Relaxed structures from a DFT study of Mg on Pd's site at the 1/2⟨110⟩ edge dislocation in Pd (Fm-3m)

They can include metastable forms and reference structures, such as a clean host or a free molecule. Learned potentials proposed many of the starting structures, and made any amorphous part.

The defect in the dipole's cell (MgPd743), relaxed in PBEsol with the first 506 atoms held:
744
Lattice="42.7653 0 0 0.0709 26.8455 2.3746 0 0 9.4982" pbc="T T T"
Pd 17.099 1.223 0.717
Pd 42.672 1.163 0.729
Pd 2.759 1.301 0.702
Pd 5.615 1.403 0.681
Pd 8.49 1.445 0.675
Pd 11.375 1.429 0.677
Pd 14.242 1.353 0.69
Pd 28.56 7.422 0.691
Pd 31.296 7.415 0.692
Pd 34.032 7.45 0.688
Pd 25.825 7.469 0.686
Pd 36.768 7.527 0.678
Pd 23.094 7.56 0.677
Pd 17.703 7.836 0.699
Pd 2.09 7.926 0.721
Pd 36.985 0.884 0.775
Pd 39.826 1.018 0.753
Pd 15.075 7.994 0.783
Pd 4.701 8.055 0.832
Pd 12.482 8.064 0.921
Pd 9.889 8.043 1.013
Pd 7.291 8.064 0.969
Pd 1.243 3.424 1.444
Pd 15.761 3.484 1.424
Pd 4.111 3.552 1.403
Pd 7.01 3.616 1.367
Pd 9.948 3.619 1.358
Pd 12.875 3.589 1.381
Pd 35.514 3.035 1.523
Pd 38.33 3.146 1.502
Pd 18.623 3.336 1.463
Pd 41.16 3.28 1.475
Pd 27.237 9.691 1.487
Pd 29.941 9.666 1.484
Pd 32.646 9.678 1.485
Pd 35.349 9.732 1.488
Pd 24.538 9.759 1.493
Pd 38.043 9.832 1.492
Pd 21.853 9.876 1.502
Pd 19.187 10.027 1.525
Pd 40.721 9.968 1.505
Pd 0.616 10.122 1.538
Pd 16.535 10.191 1.566
Pd 3.267 10.27 1.586
Pd 5.924 10.349 1.65
Pd 13.882 10.313 1.624
Pd 37.923 16.639 1.573
Pd 40.577 16.795 1.613
Pd 0.483 16.94 1.633
Pd 16.674 16.993 1.633
Pd 3.171 17.056 1.639
Pd 5.872 17.128 1.643
Pd 11.281 17.143 1.644
Pd 13.982 17.092 1.639
Pd 8.577 17.154 1.645
Pd 11.226 10.348 1.686
Pd 8.577 10.352 1.699
Pd 8.475 5.786 1.98
Pd 11.438 5.781 2
Pd 14.426 5.729 2.107
Pd 5.493 5.775 2.059
Pd 39.642 5.413 2.242
Pd 20.17 5.457 2.229
Pd 42.453 5.544 2.21
Pd 17.334 5.599 2.187
Pd 2.546 5.68 2.16
Pd 25.754 5.236 2.28
Pd 28.529 5.183 2.29
Pd 31.3 5.176 2.292
Pd 34.073 5.216 2.284
Pd 22.97 5.331 2.259
Pd 36.852 5.298 2.267
Pd 33.977 11.957 2.293
Pd 36.66 12.037 2.307
Pd 39.332 12.167 2.324
Pd 41.996 12.32 2.348
Pd 4.317 26.004 2.342
Pd 12.827 26.043 2.337
Pd 7.152 26.075 2.332
Pd 9.99 26.089 2.332
Pd 17.918 12.384 2.362
Pd 1.894 12.47 2.375
Pd 15.253 12.525 2.39
Pd 4.564 12.58 2.404
Pd 7.238 12.622 2.434
Pd 9.909 12.623 2.443
Pd 12.581 12.602 2.422
Pd 39.099 18.989 2.442
Pd 4.473 19.346 2.444
Pd 15.414 19.299 2.449
Pd 7.209 19.397 2.438
Pd 9.945 19.406 2.438
Pd 12.681 19.374 2.441
Pd 38.553 25.603 2.409
Pd 41.402 25.748 2.385
Pd 1.48 25.888 2.362
Pd 15.665 25.943 2.352
Pd 41.786 19.131 2.461
Pd 1.74 19.254 2.455
Pd 9.933 1.444 3.05
Pd 21.734 7.62 3.048
Pd 38.132 7.58 3.047
Pd 40.849 7.706 3.042
Pd 38.405 0.949 3.139
Pd 41.248 1.09 3.115
Pd 1.333 1.235 3.09
Pd 15.671 1.293 3.078
Pd 4.186 1.359 3.065
Pd 7.05 1.432 3.051
Pd 12.811 1.399 3.056
Pd 27.192 7.44 3.064
Pd 29.928 7.414 3.066
Pd 32.664 7.428 3.065
Pd 24.458 7.51 3.056
Pd 35.4 7.484 3.058
Pd 0.767 7.849 3.065
Pd 19.036 7.759 3.056
Pd 16.382 7.917 3.107
Pd 3.401 8 3.143
Pd 37.971 14.367 3.131
Pd 13.777 8.047 3.224
Pd 40.634 14.519 3.158
Pd 0.533 14.671 3.181
Pd 16.62 14.729 3.186
Pd 3.207 14.797 3.197
Pd 13.942 14.833 3.203
Pd 5.89 14.87 3.212
Pd 8.575 14.893 3.223
Pd 11.259 14.882 3.219
Pd 3.027 21.535 3.233
Pd 5.805 21.612 3.218
Pd 8.577 21.646 3.212
Pd 11.348 21.633 3.215
Pd 14.124 21.575 3.226
Pd 5.997 8.076 3.279
Pd 40.196 21.293 3.289
Pd 0.238 21.423 3.258
Pd 8.589 8.047 3.383
Pd 11.187 8.053 3.356
Pd 8.476 3.621 3.733
Pd 11.417 3.611 3.74
Pd 17.194 3.412 3.819
Pd 42.581 3.352 3.835
Pd 2.674 3.493 3.799
Pd 14.322 3.546 3.776
Pd 5.555 3.595 3.758
Pd 34.11 2.994 3.905
Pd 36.921 3.086 3.888
Pd 39.743 3.211 3.863
Pd 20.046 3.261 3.853
Pd 25.887 9.719 3.865
Pd 28.589 9.673 3.86
Pd 31.293 9.667 3.858
Pd 33.998 9.699 3.861
Pd 23.193 9.812 3.871
Pd 36.698 9.776 3.864
Pd 20.518 9.949 3.886
Pd 39.384 9.897 3.871
Pd 42.053 10.044 3.894
Pd 17.86 10.109 3.918
Pd 1.941 10.2 3.935
Pd 4.595 10.321 3.991
Pd 12.553 10.34 4.032
Pd 15.209 10.262 3.968
Pd 39.249 16.718 3.97
Pd 41.91 16.87 4
Pd 1.825 17.003 4.012
Pd 15.33 17.049 4.011
Pd 4.52 17.098 4.015
Pd 7.224 17.146 4.019
Pd 12.632 17.124 4.016
Pd 9.929 17.153 4.02
Pd 41.49 23.557 4.024
Pd 1.553 23.69 3.998
Pd 15.594 23.741 3.99
Pd 4.367 23.796 3.978
Pd 12.782 23.831 3.973
Pd 7.174 23.86 3.968
Pd 9.977 23.872 3.967
Pd 9.901 10.349 4.076
Pd 7.252 10.355 4.055
Pd 38.644 23.414 4.054
Pd 6.989 5.788 4.382
Pd 9.954 5.783 4.352
Pd 12.933 5.767 4.423
Pd 4.006 5.738 4.491
Pd 15.892 5.67 4.529
Pd 24.363 5.279 4.645
Pd 21.572 5.391 4.62
Pd 38.245 5.352 4.63
Pd 18.758 5.527 4.585
Pd 41.043 5.477 4.601
Pd 1.108 5.613 4.563
Pd 27.142 5.204 4.661
Pd 29.914 5.174 4.666
Pd 32.686 5.19 4.664
Pd 35.461 5.252 4.652
Pd 35.319 11.989 4.675
Pd 37.998 12.097 4.69
Pd 40.665 12.242 4.71
Pd 19.249 12.303 4.723
Pd 0.562 12.397 4.736
Pd 42.824 25.82 4.747
Pd 17.086 25.878 4.738
Pd 2.899 25.951 4.726
Pd 5.735 26.046 4.71
Pd 14.246 25.999 4.718
Pd 8.571 26.089 4.706
Pd 11.409 26.073 4.708
Pd 3.228 12.533 4.763
Pd 16.587 12.46 4.75
Pd 5.901 12.609 4.794
Pd 8.574 12.625 4.817
Pd 11.244 12.617 4.81
Pd 13.917 12.572 4.78
Pd 37.772 18.913 4.79
Pd 40.437 19.062 4.831
Pd 0.378 19.195 4.834
Pd 3.105 19.305 4.824
Pd 14.048 19.342 4.819
Pd 5.841 19.377 4.815
Pd 8.577 19.406 4.812
Pd 11.313 19.395 4.813
Pd 37.128 25.535 4.797
Pd 39.978 25.675 4.771
Pd 5.615 1.403 5.43
Pd 8.49 1.445 5.424
Pd 11.375 1.429 5.426
Pd 14.242 1.353 5.44
Pd 28.56 7.422 5.44
Pd 31.296 7.415 5.441
Pd 34.032 7.45 5.437
Pd 25.825 7.469 5.435
Pd 36.768 7.527 5.427
Pd 23.094 7.56 5.426
Pd 39.493 7.641 5.417
Pd 20.381 7.686 5.423
Pd 17.703 7.836 5.448
Pd 42.196 7.776 5.423
Pd 36.985 0.884 5.524
Pd 39.826 1.018 5.502
Pd 17.099 1.223 5.466
Pd 42.672 1.163 5.478
Pd 2.759 1.301 5.452
Pd 2.09 7.926 5.47
Pd 15.075 7.994 5.532
Pd 36.638 14.301 5.492
Pd 39.303 14.441 5.519
Pd 41.965 14.597 5.545
Pd 4.701 8.055 5.581
Pd 1.869 14.739 5.564
Pd 17.954 14.658 5.551
Pd 4.548 14.841 5.579
Pd 15.282 14.788 5.569
Pd 7.233 14.886 5.593
Pd 9.917 14.891 5.597
Pd 12.601 14.864 5.586
Pd 41.603 21.359 5.647
Pd 1.634 21.482 5.619
Pd 15.515 21.529 5.611
Pd 4.417 21.579 5.599
Pd 7.191 21.635 5.588
Pd 9.963 21.645 5.587
Pd 12.735 21.609 5.594
Pd 7.291 8.064 5.718
Pd 12.482 8.064 5.67
Pd 38.778 21.224 5.683
Pd 9.889 8.043 5.763
Pd 7.01 3.616 6.116
Pd 9.948 3.619 6.107
Pd 12.875 3.589 6.13
Pd 18.623 3.336 6.212
Pd 41.16 3.28 6.225
Pd 1.243 3.424 6.193
Pd 15.761 3.484 6.173
Pd 4.111 3.552 6.153
Pd 27.237 9.691 6.236
Pd 29.941 9.666 6.233
Pd 32.646 9.678 6.234
Pd 35.349 9.732 6.237
Pd 24.538 9.759 6.242
Pd 38.043 9.832 6.241
Pd 35.514 3.035 6.272
Pd 38.33 3.146 6.251
Pd 21.853 9.876 6.251
Pd 19.187 10.027 6.274
Pd 40.721 9.968 6.254
Pd 0.616 10.122 6.287
Pd 16.535 10.191 6.316
Pd 3.267 10.27 6.336
Pd 37.923 16.639 6.322
Pd 5.771 23.834 6.346
Pd 8.575 23.873 6.341
Pd 11.379 23.858 6.343
Pd 5.924 10.349 6.399
Pd 11.226 10.348 6.435
Pd 13.882 10.313 6.373
Pd 8.577 10.352 6.448
Pd 40.577 16.795 6.362
Pd 0.483 16.94 6.382
Pd 16.674 16.993 6.382
Pd 3.171 17.056 6.388
Pd 5.872 17.128 6.392
Pd 11.281 17.143 6.393
Pd 13.982 17.092 6.388
Pd 8.577 17.154 6.395
Pd 40.069 23.486 6.413
Pd 0.141 23.626 6.385
Pd 2.961 23.748 6.362
Pd 14.187 23.792 6.355
Pd 8.475 5.786 6.729
Pd 11.438 5.781 6.749
Pd 5.493 5.775 6.808
Pd 17.334 5.599 6.937
Pd 2.546 5.68 6.909
Pd 14.426 5.729 6.856
Pd 25.754 5.236 7.029
Pd 28.529 5.183 7.039
Pd 31.3 5.176 7.041
Pd 34.073 5.216 7.034
Pd 22.97 5.331 7.008
Pd 36.852 5.298 7.016
Pd 39.642 5.413 6.991
Pd 20.17 5.457 6.978
Pd 42.453 5.544 6.959
Pd 33.977 11.957 7.042
Pd 36.66 12.037 7.057
Pd 39.332 12.167 7.073
Pd 41.996 12.32 7.097
Pd 17.918 12.384 7.111
Pd 1.894 12.47 7.124
Pd 15.253 12.525 7.139
Pd 41.402 25.748 7.134
Pd 1.48 25.888 7.111
Pd 15.665 25.943 7.102
Pd 4.317 26.004 7.091
Pd 12.827 26.043 7.086
Pd 7.152 26.075 7.082
Pd 9.99 26.089 7.081
Pd 4.564 12.58 7.153
Pd 7.238 12.622 7.183
Pd 9.909 12.623 7.192
Pd 12.581 12.602 7.171
Pd 39.099 18.989 7.191
Pd 41.786 19.131 7.21
Pd 1.74 19.254 7.204
Pd 4.473 19.346 7.193
Pd 15.414 19.299 7.198
Pd 7.209 19.397 7.187
Pd 9.945 19.406 7.187
Pd 12.681 19.374 7.19
Pd 38.553 25.603 7.159
Pd 1.333 1.235 7.839
Pd 15.671 1.293 7.827
Pd 4.186 1.359 7.814
Pd 7.05 1.432 7.799
Pd 9.933 1.444 7.799
Pd 12.811 1.399 7.805
Pd 27.192 7.44 7.813
Pd 29.928 7.414 7.815
Pd 32.664 7.428 7.814
Pd 24.458 7.51 7.805
Pd 35.4 7.484 7.807
Pd 21.734 7.62 7.797
Pd 38.132 7.58 7.796
Pd 40.849 7.706 7.791
Pd 0.767 7.849 7.814
Pd 19.036 7.759 7.804
Pd 38.405 0.949 7.887
Pd 41.248 1.09 7.864
Pd 16.382 7.917 7.856
Pd 3.401 8 7.892
Pd 37.971 14.367 7.88
Pd 40.634 14.519 7.907
Pd 0.533 14.671 7.93
Pd 16.62 14.729 7.935
Pd 3.207 14.797 7.946
Pd 13.777 8.047 7.973
Pd 5.997 8.076 8.028
Pd 13.942 14.833 7.953
Pd 5.89 14.87 7.961
Pd 8.575 14.893 7.972
Pd 11.259 14.883 7.968
Pd 40.196 21.293 8.038
Pd 0.238 21.423 8.007
Pd 3.027 21.535 7.982
Pd 5.805 21.612 7.967
Pd 8.577 21.646 7.961
Pd 11.348 21.633 7.964
Pd 14.124 21.575 7.975
Pd 8.589 8.047 8.132
Pd 11.187 8.053 8.105
Pd 2.674 3.493 8.548
Pd 14.322 3.546 8.525
Pd 5.555 3.595 8.507
Pd 8.476 3.621 8.482
Pd 11.417 3.611 8.489
Pd 36.921 3.086 8.637
Pd 39.743 3.211 8.612
Pd 20.046 3.261 8.602
Pd 17.194 3.412 8.568
Pd 42.581 3.352 8.584
Pd 25.887 9.719 8.614
Pd 28.589 9.673 8.609
Pd 31.293 9.667 8.607
Pd 33.998 9.699 8.61
Pd 23.193 9.812 8.62
Pd 36.698 9.776 8.613
Pd 20.518 9.949 8.635
Pd 39.384 9.897 8.62
Pd 42.053 10.044 8.642
Pd 34.11 2.994 8.654
Pd 17.86 10.109 8.667
Pd 1.941 10.2 8.684
Pd 4.595 10.321 8.74
Pd 15.209 10.262 8.717
Pd 39.249 16.718 8.719
Pd 41.91 16.87 8.749
Pd 1.553 23.69 8.748
Pd 15.594 23.741 8.739
Pd 4.367 23.796 8.727
Pd 12.782 23.831 8.722
Pd 7.174 23.86 8.717
Pd 9.977 23.872 8.716
Pd 9.901 10.349 8.825
Pd 12.553 10.34 8.781
Pd 7.252 10.355 8.804
Pd 1.825 17.003 8.761
Pd 15.33 17.049 8.76
Pd 4.52 17.098 8.764
Pd 7.224 17.146 8.768
Pd 12.632 17.124 8.765
Pd 9.929 17.153 8.769
Pd 38.644 23.414 8.804
Pd 41.49 23.557 8.773
Pd 6.989 5.788 9.131
Pd 9.954 5.783 9.101
Pd 4.006 5.738 9.24
Pd 12.933 5.767 9.172
Pd 18.758 5.527 9.334
Pd 1.108 5.613 9.312
Pd 15.892 5.67 9.278
Pd 27.142 5.204 9.41
Pd 29.914 5.174 9.415
Pd 32.686 5.19 9.413
Pd 24.363 5.279 9.394
Pd 35.461 5.252 9.401
Pd 21.572 5.391 9.368
Pd 38.245 5.352 9.379
Pd 41.043 5.477 9.35
Pd 35.319 11.989 9.424
Pd 37.998 12.097 9.438
Pd 40.665 12.242 9.459
Pd 19.249 12.303 9.472
Pd 0.562 12.397 9.485
Pd 3.228 12.533 9.512
Pd 16.587 12.46 9.499
Pd 5.901 12.609 9.543
Pd 13.917 12.572 9.529
Pd 37.772 18.913 9.539
Pd 37.128 25.535 9.546
Pd 39.978 25.675 9.52
Pd 42.824 25.82 9.496
Pd 17.086 25.878 9.487
Pd 2.899 25.951 9.474
Pd 5.735 26.046 9.459
Pd 14.246 25.999 9.467
Pd 8.571 26.089 9.455
Pd 11.409 26.073 9.457
Pd 8.574 12.625 9.566
Pd 11.244 12.617 9.559
Pd 40.437 19.062 9.58
Pd 0.378 19.195 9.583
Pd 3.105 19.305 9.573
Pd 14.048 19.342 9.568
Pd 5.841 19.377 9.564
Pd 8.577 19.406 9.561
Pd 11.313 19.395 9.562
Pd 39.493 7.641 10.166
Pd 20.381 7.686 10.172
Pd 42.196 7.776 10.172
Pd 36.638 14.301 10.241
Pd 39.303 14.441 10.268
Pd 41.965 14.597 10.294
Pd 1.869 14.739 10.313
Pd 17.954 14.658 10.3
Pd 4.548 14.841 10.328
Pd 15.282 14.788 10.318
Pd 7.233 14.886 10.342
Pd 9.917 14.891 10.346
Pd 12.601 14.864 10.335
Pd 4.417 21.579 10.348
Pd 7.191 21.635 10.337
Pd 9.963 21.645 10.336
Pd 12.735 21.609 10.343
Pd 38.778 21.224 10.432
Pd 41.603 21.359 10.396
Pd 1.634 21.482 10.368
Pd 15.515 21.529 10.36
Pd 0.141 23.626 11.134
Pd 2.961 23.748 11.111
Pd 5.771 23.834 11.095
Pd 14.187 23.792 11.104
Pd 8.575 23.873 11.09
Pd 11.379 23.858 11.092
Pd 40.069 23.486 11.162
Pd 19.952 1.072 0.743
Pd 28.478 0.742 0.794
Pd 31.32 0.741 0.799
Pd 25.641 0.808 0.785
Pd 34.153 0.785 0.793
Pd 22.797 0.93 0.768
Pd 29.904 2.948 1.536
Pd 27.1 2.98 1.531
Pd 32.708 2.967 1.535
Pd 24.29 3.066 1.516
Pd 21.465 3.19 1.492
Pd 24.653 16.538 1.53
Pd 27.312 16.481 1.464
Pd 32.612 16.462 1.457
Pd 35.27 16.509 1.52
Pd 22.003 16.691 1.58
Pd 19.347 16.854 1.615
Pd 28.669 18.776 2.133
Pd 31.269 18.764 2.13
Pd 33.86 18.743 2.247
Pd 28.609 11.934 2.285
Pd 31.292 11.928 2.282
Pd 25.925 11.977 2.3
Pd 23.246 12.075 2.317
Pd 20.579 12.222 2.336
Pd 26.071 18.758 2.258
Pd 36.459 18.837 2.374
Pd 23.474 18.884 2.384
Pd 20.826 19.044 2.443
Pd 27.081 25.405 2.447
Pd 24.213 25.519 2.428
Pd 35.703 25.476 2.436
Pd 21.363 25.654 2.399
Pd 18.51 25.806 2.375
Pd 18.133 19.185 2.456
Pd 29.973 25.387 2.456
Pd 32.844 25.397 2.452
Pd 21.377 0.997 3.131
Pd 18.526 1.148 3.105
Pd 27.286 14.212 3.079
Pd 29.957 14.196 3.061
Pd 32.628 14.2 3.073
Pd 35.303 14.25 3.103
Pd 24.612 14.277 3.112
Pd 21.946 14.417 3.139
Pd 29.896 0.73 3.17
Pd 27.059 0.768 3.163
Pd 32.735 0.754 3.172
Pd 35.569 0.829 3.16
Pd 24.222 0.861 3.151
Pd 19.286 14.579 3.165
Pd 16.908 21.475 3.248
Pd 22.548 21.205 3.315
Pd 37.348 21.156 3.335
Pd 19.708 21.348 3.277
Pd 25.476 21.069 3.406
Pd 34.422 21.051 3.426
Pd 28.496 21.038 3.528
Pd 31.446 21.033 3.51
Pd 28.636 16.472 3.812
Pd 31.285 16.466 3.809
Pd 31.305 2.95 3.911
Pd 25.696 3.017 3.899
Pd 28.502 2.957 3.909
Pd 22.879 3.123 3.879
Pd 25.982 16.486 3.877
Pd 33.94 16.475 3.863
Pd 23.328 16.609 3.932
Pd 36.597 16.566 3.923
Pd 20.677 16.775 3.974
Pd 18.013 16.927 4
Pd 21.267 23.467 4.041
Pd 18.42 23.615 4.014
Pd 27.024 23.212 4.117
Pd 29.963 23.203 4.143
Pd 32.891 23.209 4.131
Pd 24.135 23.316 4.075
Pd 35.781 23.282 4.095
Pd 29.967 18.778 4.488
Pd 32.563 18.749 4.554
Pd 27.37 18.758 4.555
Pd 27.267 11.949 4.666
Pd 29.95 11.927 4.655
Pd 32.635 11.936 4.661
Pd 24.584 12.017 4.683
Pd 21.912 12.145 4.7
Pd 24.778 18.806 4.701
Pd 35.155 18.775 4.691
Pd 22.158 18.966 4.796
Pd 19.486 19.118 4.828
Pd 16.777 19.246 4.828
Pd 25.649 25.449 4.81
Pd 28.519 25.382 4.822
Pd 31.406 25.381 4.83
Pd 34.275 25.429 4.821
Pd 22.791 25.579 4.788
Pd 19.936 25.73 4.761
Pd 28.622 14.198 5.441
Pd 31.293 14.193 5.437
Pd 28.477 0.74 5.543
Pd 31.313 0.733 5.545
Pd 25.642 0.807 5.535
Pd 34.151 0.784 5.542
Pd 22.803 0.925 5.515
Pd 19.953 1.072 5.492
Pd 25.948 14.233 5.473
Pd 33.966 14.216 5.462
Pd 23.278 14.341 5.501
Pd 20.616 14.498 5.526
Pd 18.307 21.414 5.636
Pd 23.978 21.131 5.723
Pd 35.896 21.095 5.748
Pd 21.121 21.278 5.67
Pd 26.982 21.044 5.842
Pd 29.991 21.035 5.905
Pd 32.929 21.033 5.856
Pd 21.466 3.189 6.241
Pd 27.311 16.473 6.214
Pd 29.962 16.466 6.176
Pd 32.612 16.463 6.206
Pd 29.903 2.946 6.285
Pd 27.1 2.98 6.28
Pd 32.707 2.966 6.284
Pd 24.29 3.065 6.264
Pd 24.653 16.539 6.281
Pd 35.27 16.509 6.269
Pd 22.003 16.692 6.329
Pd 19.348 16.854 6.364
Pd 37.215 23.344 6.448
Pd 22.695 23.391 6.435
Pd 19.84 23.543 6.403
Pd 17.005 23.681 6.376
Pd 28.489 23.196 6.511
Pd 31.435 23.203 6.52
Pd 34.342 23.236 6.491
Pd 25.573 23.254 6.475
Pd 28.667 18.766 6.881
Pd 31.266 18.762 6.882
Pd 28.608 11.932 7.034
Pd 31.293 11.927 7.031
Pd 25.925 11.976 7.049
Pd 33.857 18.744 6.996
Pd 26.076 18.76 7.003
Pd 23.246 12.075 7.066
Pd 20.579 12.222 7.085
Pd 36.458 18.837 7.123
Pd 23.476 18.885 7.136
Pd 21.364 25.654 7.149
Pd 18.51 25.806 7.124
Pd 20.829 19.045 7.193
Pd 18.135 19.185 7.204
Pd 27.082 25.412 7.188
Pd 29.958 25.37 7.201
Pd 32.843 25.397 7.202
Pd 24.222 25.508 7.175
Pd 35.703 25.476 7.185
Pd 27.285 14.21 7.829
Pd 29.959 14.189 7.808
Pd 32.629 14.199 7.822
Pd 29.896 0.731 7.919
Pd 27.059 0.763 7.915
Pd 32.733 0.753 7.919
Pd 35.568 0.829 7.909
Pd 24.223 0.862 7.9
Pd 21.378 0.997 7.879
Pd 18.526 1.148 7.854
Pd 35.303 14.25 7.852
Pd 24.611 14.279 7.862
Pd 21.946 14.417 7.888
Pd 19.286 14.579 7.914
Pd 19.71 21.348 8.027
Pd 16.908 21.475 7.997
Pd 25.468 21.072 8.143
Pd 22.55 21.205 8.072
Pd 37.349 21.156 8.082
Pd 34.422 21.051 8.175
Pd 28.477 21.029 8.258
Pd 31.444 21.03 8.271
Pd 25.696 3.017 8.648
Pd 22.879 3.124 8.628
Pd 25.981 16.496 8.623
Pd 28.639 16.46 8.562
Pd 31.285 16.463 8.558
Pd 33.941 16.475 8.612
Pd 28.502 2.957 8.658
Pd 31.305 2.951 8.66
Pd 23.327 16.612 8.681
Pd 36.597 16.566 8.672
Pd 20.676 16.775 8.723
Pd 18.013 16.927 8.749
Pd 24.138 23.315 8.831
Pd 35.782 23.282 8.844
Pd 21.266 23.467 8.793
Pd 18.419 23.615 8.763
Pd 27.026 23.208 8.871
Pd 29.952 23.194 8.895
Pd 32.891 23.209 8.883
Pd 29.961 18.774 9.238
Pd 32.563 18.746 9.304
Pd 27.364 18.765 9.303
Pd 27.267 11.95 9.415
Pd 29.951 11.926 9.405
Pd 32.635 11.936 9.41
Pd 24.585 12.018 9.432
Pd 21.912 12.145 9.449
Pd 35.155 18.775 9.44
Pd 24.777 18.813 9.455
Pd 22.155 18.967 9.548
Pd 22.793 25.579 9.535
Pd 19.936 25.73 9.511
Pd 19.483 19.117 9.577
Pd 16.775 19.246 9.576
Pd 25.652 25.445 9.562
Pd 28.518 25.379 9.575
Pd 31.402 25.378 9.575
Pd 34.275 25.428 9.57
Pd 25.949 14.239 10.22
Pd 28.622 14.199 10.191
Pd 31.292 14.192 10.187
Pd 33.966 14.216 10.211
Pd 23.277 14.341 10.249
Pd 20.616 14.498 10.275
Pd 21.114 21.278 10.419
Pd 18.303 21.414 10.385
Pd 23.989 21.134 10.475
Pd 35.901 21.095 10.496
Mg 26.994 21.036 10.604
Pd 29.974 21.035 10.648
Pd 32.94 21.032 10.603
Pd 29.961 16.469 10.925
Pd 17.004 23.682 11.125
Pd 25.58 23.247 11.222
Pd 34.343 23.236 11.239
Pd 37.216 23.344 11.197
Pd 22.699 23.392 11.182
Pd 19.838 23.543 11.152
Pd 28.488 23.2 11.262
Pd 31.428 23.202 11.264
